Relaxed structures from a DFT study of gaseous IrI(CO)2; name: dicarbonyliodoiridium

They can include metastable forms and fragments. An ion may have rearranged or come apart. Learned potentials proposed many of the starting structures.

The neutral form of IrI(CO)2 (2 C, 1 I, 1 Ir and 2 O atoms, singlet), relaxed in ωB97X-D3(BJ):
6
pbc="F F F"
Ir 0.133 -0.726 0.117
I 0.789 -3.13 0.482
C -1.35 0.352 0.084
O -2.306 0.973 0.076
C 1.053 0.804 -0.261
O 1.68 1.727 -0.497

The cation of IrI(CO)2 (2 C, 1 I, 1 Ir and 2 O atoms, charge +1, doublet), relaxed in ωB97X-D3(BJ):
6
pbc="F F F"
Ir -0.131 -0.87 0.053
I 1.495 -2.325 1.197
C -1.62 0.395 0.066
O -2.46 1.133 0.158
C 0.997 0.441 -0.557
O 1.72 1.226 -0.916

The anion of IrI(CO)2 (2 C, 1 I, 1 Ir and 2 O atoms, charge -1, doublet), relaxed in ωB97X-D3(BJ):
6
pbc="F F F"
Ir 0.038 -0.664 0.13
I 0.991 -3.078 0.607
C -1.523 0.29 -0.005
O -2.437 1 -0.111
C 1.172 0.739 -0.2
O 1.76 1.714 -0.421
